Relaxed surfaces of Lu2Cu2O5 (Pna21)

Miller indices refer to the conventional cell with roughly a = 10.7 Å, b = 3.4 Å, c = 12.3 Å. A slab's termination, or an adsorbate's site, needn't be the most stable one. Unless it was free, the lattice is the bulk crystal's, which may come from another functional.

A (001) slab (16 Cu, 16 Lu and 40 O atoms), relaxed in r2SCAN with the first 28 atoms held:
72
Lattice="6.8078 0 0 0 10.6882 0 0 0 27.5798" pbc="T T F"
Lu 2.441 3.121 11.762
Lu 5.845 3.121 11.762
Lu 2.665 8.465 11.762
Lu 6.068 8.465 11.762
O 0.729 1.904 12.571
O 4.133 1.904 12.571
O 0.973 7.248 12.571
O 4.377 7.248 12.571
Cu 1.171 0.12 13.138
Cu 4.574 0.12 13.138
Cu 0.531 5.464 13.138
Cu 3.935 5.464 13.138
O 2.811 4.011 13.79
O 6.214 4.011 13.79
O 2.295 9.355 13.79
O 5.699 9.355 13.79
Cu 0.516 2.547 14.437
Cu 3.92 2.547 14.437
Cu 1.186 7.891 14.437
Cu 4.59 7.891 14.437
O 0.955 0.762 14.999
O 4.359 0.762 14.999
O 0.747 6.106 14.999
O 4.151 6.106 14.999
Lu 2.443 4.892 15.819
Lu 5.847 4.892 15.819
Lu 2.663 10.237 15.819
Lu 6.067 10.237 15.819
O 4.255 1.773 7.797
O 4.255 7.117 7.797
Cu 3.003 2.933 8.488
Cu 5.501 2.935 8.49
Cu 3.008 8.279 8.49
Cu 5.507 8.277 8.488
O 2.46 4.615 8.87
O 6.014 4.622 8.873
O 2.496 9.966 8.873
O 6.05 9.959 8.87
Lu 4.27 0.376 9.498
Lu 4.24 5.72 9.498
Lu 0.863 0.357 9.709
Lu 0.839 5.702 9.709
O 2.51 1.834 9.989
O 5.993 1.834 9.993
O 2.517 7.178 9.993
O 5.999 7.178 9.989
O 0.76 4.53 11.443
O 4.159 4.538 11.401
O 0.942 9.874 11.443
O 4.351 9.882 11.401
O 4.167 3.483 16.132
O 4.343 8.827 16.132
O 0.759 3.475 16.175
O 0.943 8.819 16.175
O 2.59 0.844 17.585
O 5.917 0.842 17.586
O 2.593 6.186 17.586
O 5.92 6.188 17.585
Lu 4.24 2.318 17.869
Lu 4.269 7.662 17.869
Lu 0.834 2.301 18.079
Lu 0.868 7.645 18.079
O 2.608 3.4 18.702
O 5.862 3.412 18.7
O 5.902 8.744 18.702
O 2.648 8.756 18.7
Cu 2.098 5.088 19.09
Cu 6.408 5.09 19.089
Cu 2.101 10.434 19.089
Cu 6.412 10.432 19.09
O 0.85 0.905 19.782
O 0.851 6.249 19.782

A (110) slab (32 Cu, 32 Lu and 80 O atoms), relaxed in r2SCAN:
144
Lattice="11.2171 0 0 0 12.3398 0 0 0 28.9037" pbc="T T F"
O 3.163 6.389 7.798
O 4.403 3.124 8.142
Cu 4.586 4.992 8.143
Lu 4.478 7.99 8.272
O 5.82 6.379 8.357
O 5.144 10.185 8.475
O 0.087 7.935 8.757
Lu 5.962 12.255 8.755
Lu 1.4 6.292 8.916
Cu 6.066 3.311 8.961
O 7.041 1.62 9.108
Cu 0.837 9.642 9.117
Cu 3.38 10.814 9.19
O 2.719 8.949 9.258
Lu 2.988 2.187 9.434
O 1.936 4.139 9.445
O 1.609 11.376 9.357
O 4.154 0.315 9.687
O 10.25 10.371 9.661
O 8.419 6.526 9.843
Lu 9.569 8.322 9.908
Cu 9.035 4.819 10.022
Cu 0.283 3.497 10.105
O 10.818 5.362 10.059
O 9.689 3.117 10.247
O 7.279 4.151 10.224
Cu 6.086 9.651 10.21
O 5.13 8.004 10.347
Lu 6.401 6.186 10.434
Lu 11.155 12.161 10.416
O 1.062 1.729 10.521
O 6.594 11.503 10.575
Cu 3.07 4.783 10.9
O 2.089 6.501 10.943
Lu 7.986 2.092 10.999
O 7.729 9.137 11.053
O 3.57 2.86 11.337
Lu 3.224 8.327 11.343
Cu 8.301 10.962 11.41
O 9.208 0.349 11.48
O 4.666 5.314 11.786
Lu 4.919 0.038 11.866
O 10.232 7.974 11.92
O 4.001 10.345 11.904
Lu 0.192 6.143 12.085
Cu 5.188 3.49 12.222
O 6.131 1.778 12.274
O 0.455 11.57 12.409
Cu 10.998 9.69 12.461
Lu 1.832 2.091 12.609
O 1.599 9.143 12.587
Cu 2.288 10.987 12.556
O 0.932 4.129 12.679
O 7.104 6.519 12.655
O 3.092 0.373 13.045
Lu 8.282 8.282 13.036
O 9.259 10.337 12.998
O 8.578 2.93 13.135
Cu 7.918 4.799 13.163
Cu 10.4 3.492 13.293
O 9.749 5.368 13.339
O 4.073 7.952 13.378
Cu 5.043 9.674 13.41
Lu 9.938 0.053 13.587
O 0.008 1.779 13.838
O 6.18 4.144 13.76
Lu 5.247 6.18 13.777
O 5.582 11.547 13.804
O 1.04 6.516 14.113
Cu 1.984 4.787 14.178
Lu 6.924 2.107 14.332
O 6.629 9.099 14.33
O 2.521 2.929 14.574
Lu 2.226 8.277 14.573
Cu 7.165 10.957 14.727
O 8.109 0.346 14.791
Lu 3.902 0.01 15.127
O 3.567 5.377 15.099
O 9.141 7.949 15.065
O 2.97 10.314 15.143
Lu 10.429 6.223 15.318
O 5.077 1.783 15.526
Cu 4.106 3.504 15.494
Cu 9.967 9.661 15.611
O 10.618 11.538 15.564
Cu 1.232 10.969 15.741
O 0.572 9.099 15.769
Lu 0.867 2.112 15.868
O 11.108 4.168 15.905
O 6.058 6.543 15.859
O 2.045 0.349 16.249
O 8.217 10.299 16.225
O 7.551 2.973 16.317
Cu 6.862 4.817 16.349
Lu 7.317 8.261 16.295
Cu 9.369 3.521 16.442
O 8.694 5.4 16.496
O 3.019 7.948 16.63
Cu 3.961 9.66 16.682
Lu 8.958 12.312 16.82
O 10.135 1.804 16.984
O 5.149 4.175 16.999
Lu 4.231 6.208 17.039
O 4.483 11.484 17.118
O 11.158 6.519 17.424
Cu 0.848 4.792 17.494
Lu 5.926 2.157 17.561
O 5.58 9.03 17.566
O 1.42 2.967 17.851
Lu 1.164 8.262 17.906
O 7.061 0.331 17.962
Cu 6.079 10.952 18.005
O 2.556 5.333 18.329
O 8.087 7.899 18.383
Lu 2.749 0.016 18.471
Lu 9.212 5.991 18.488
O 4.02 1.834 18.556
Cu 3.063 3.481 18.694
O 10.678 9.286 18.658
O 1.871 10.32 18.68
Cu 8.867 9.666 18.8
O 9.549 11.532 18.845
Cu 0.114 10.988 18.883
Lu 10.798 2.151 18.996
O 0.731 0.356 19.062
O 10.117 4.2 19.243
O 4.996 6.485 19.217
O 7.54 5.205 19.547
Lu 6.161 8.357 19.47
O 7.214 10.309 19.459
O 6.43 2.778 19.646
Cu 5.77 4.644 19.714
Cu 8.313 3.471 19.786
O 2.108 7.789 19.796
Cu 3.083 9.481 19.944
Lu 7.749 0.121 19.989
O 9.063 1.764 20.147
Lu 3.187 6.085 20.149
O 4.005 4.015 20.429
O 3.33 0.208 20.546
Lu 4.672 1.82 20.632
O 4.746 9.293 20.763
Cu 4.565 11.162 20.762
O 5.987 0.219 21.107

A (001) slab (8 Cu, 8 Lu and 20 O atoms), relaxed in r2SCAN with the first 16 atoms held:
36
Lattice="3.4039 0 0 0 10.6882 0 0 0 26.1603" pbc="T T F"
Cu 2.218 2.797 10.645
Cu 2.888 8.141 10.645
O 2.657 4.582 11.207
O 2.449 9.926 11.207
Lu 0.741 0.452 12.028
Lu 0.961 5.796 12.028
O 2.449 1.862 12.37
O 2.657 7.206 12.37
O 0.764 4.531 13.79
O 0.938 9.876 13.79
Lu 2.441 3.121 14.141
Lu 2.665 8.465 14.141
O 0.729 1.904 14.95
O 0.973 7.248 14.95
Cu 1.171 0.12 15.516
Cu 0.531 5.464 15.516
O 2.398 0.886 7.643
O 2.708 6.23 7.643
Lu 0.691 2.095 8.097
Lu 1.011 7.439 8.097
O 2.377 3.45 8.772
O 2.729 8.795 8.772
Cu 2.878 5.209 9.301
Cu 2.228 10.553 9.301
O 1.067 1.327 10.018
O 0.635 6.671 10.018
O 2.769 4.003 16.147
O 2.337 9.347 16.147
Cu 0.519 2.536 16.862
Cu 1.183 7.88 16.862
O 1.023 0.779 17.39
O 0.679 6.123 17.39
Lu 2.396 4.77 18.068
Lu 2.71 10.114 18.068
O 0.699 3.558 18.519
O 1.003 8.902 18.519

A (101) slab (16 Cu, 16 Lu and 40 O atoms), relaxed in r2SCAN with the first 33 atoms held:
72
Lattice="3.4039 0 0 0 16.3251 0 0 0 31.3263" pbc="T T F"
Cu 2.233 13.602 12.15
Cu 0.531 5.597 12.331
O 0.747 2.014 12.813
O 2.449 11.775 12.883
Lu 0.739 16.176 13.02
O 0.973 7.193 13.309
Lu 2.443 3.196 13.654
Lu 2.665 8.602 13.699
O 1.109 14.061 13.675
O 0.747 4.611 14.035
Lu 0.741 11.95 14.337
O 2.431 0.036 14.469
O 0.938 9.79 14.535
Cu 1.186 6.204 15.016
Cu 2.218 14.53 15.205
O 2.449 12.614 15.627
O 2.295 7.652 15.699
O 2.64 2.692 15.764
Cu 2.873 0.776 16.189
Cu 1.171 9.096 16.37
O 0.955 5.512 16.853
O 2.657 15.274 16.922
Lu 0.963 3.35 17.059
O 0.729 10.692 17.348
O 0.593 1.235 17.714
Lu 2.663 6.695 17.694
Lu 2.441 12.101 17.738
O 0.955 8.109 18.074
Lu 0.961 15.449 18.377
O 2.675 3.535 18.509
O 0.764 13.289 18.575
Cu 0.516 9.703 19.056
Cu 2.888 1.704 19.245
O 2.672 11.895 7.824
O 2.623 1.272 7.997
Cu 0.934 1.875 8.357
Cu 2.759 10.149 8.367
O 2.638 8.36 8.885
Lu 0.982 12.7 8.893
O 0.933 14.807 8.928
O 0.78 3.728 9.221
Lu 2.627 15.947 9.553
Lu 2.482 5.006 9.745
O 0.67 10.579 9.745
O 0.943 1.042 10.184
Lu 0.958 8.42 10.239
O 0.795 6.247 10.481
O 2.733 12.785 10.509
Cu 0.515 2.668 10.969
Cu 2.91 11.02 11.192
O 2.799 4.15 11.642
O 2.673 9.151 11.621
O 2.475 15.484 11.742
O 2.506 6.133 19.746
O 2.644 16.047 19.704
O 2.839 11.168 19.904
Cu 2.254 4.244 20.229
Cu 0.352 12.776 20.397
O 0.846 8.965 20.791
O 2.456 2.417 20.951
Lu 0.791 6.823 21.08
O 1.058 4.719 21.681
O 0.817 14.152 21.68
Lu 2.557 9.956 21.804
Lu 2.525 15.776 21.809
O 2.508 7.054 22.448
Lu 0.784 2.652 22.536
O 0.813 0.468 22.557
Cu 0.863 12.56 22.598
O 0.858 10.813 22.885
Cu 2.392 5.238 23.025
O 2.501 3.475 23.589

A (102) slab (16 Cu, 16 Lu and 40 O atoms, net moment 0.6 μB), relaxed in r2SCAN with the first 29 atoms held:
72
Lattice="3.4039 0 0 0 24.6824 0 0 0 25.9253" pbc="T T F"
O 0.747 11.863 11.054
Lu 2.443 10.402 11.157
Cu 1.186 13.69 11.459
Cu 2.888 1.565 11.584
O 2.295 15.281 11.631
Lu 0.961 23.525 11.609
Cu 2.233 4.317 11.673
Lu 0.739 7.033 11.653
Cu 1.171 16.865 11.793
Lu 2.441 20.153 12.102
O 0.729 18.694 12.194
O 0.764 21.549 12.503
O 2.657 24.575 12.611
O 2.449 2.83 12.964
O 1.109 5.249 12.964
O 2.431 7.683 12.962
O 2.64 10.616 13.316
O 0.955 13.637 13.421
O 0.955 16.491 13.725
Lu 2.663 15.03 13.829
Cu 0.516 18.318 14.131
Lu 0.741 3.471 14.281
Cu 2.218 6.193 14.256
Cu 2.873 8.945 14.345
Lu 0.963 11.661 14.324
O 2.811 19.909 14.303
Cu 0.531 21.494 14.464
Lu 2.665 0.098 14.774
O 0.973 23.322 14.866
O 2.553 17.486 8.046
O 2.639 1.387 8.129
O 0.84 4.534 8.209
O 0.85 20.933 8.291
Lu 2.526 5.85 8.54
O 0.822 7.318 8.454
Lu 0.843 18.657 8.739
Lu 0.942 2.513 8.891
Cu 0.404 9.031 8.871
O 2.956 10.684 8.95
Cu 2.544 21.317 8.991
Cu 0.374 12.301 9.197
Cu 2.732 24.577 9.175
Lu 2.566 15.72 9.346
O 0.884 14.104 9.407
O 0.847 16.88 10.003
O 2.529 19.658 9.991
O 2.614 22.961 10.188
O 0.69 0.662 10.351
O 2.685 3.049 10.352
O 2.459 5.983 10.667
O 0.759 9.039 10.806
O 0.931 1.464 15.128
O 2.466 4.512 15.269
O 2.705 7.437 15.577
O 0.723 9.804 15.577
O 2.631 12.069 15.766
O 0.885 18.397 15.937
Cu 2.616 13.771 16.319
O 2.602 15.56 16.259
O 0.83 21.137 16.546
Lu 2.561 19.621 16.557
Cu 1.336 22.935 16.738
Cu 2.77 10.491 16.804
Lu 0.974 7.935 17.035
O 2.181 24.525 16.992
Cu 1.298 1.476 17.061
Lu 0.888 16.79 17.209
Lu 2.563 4.629 17.393
O 0.84 3.166 17.494
O 0.875 5.933 17.736
O 2.674 9.021 17.858
O 2.583 17.892 17.947
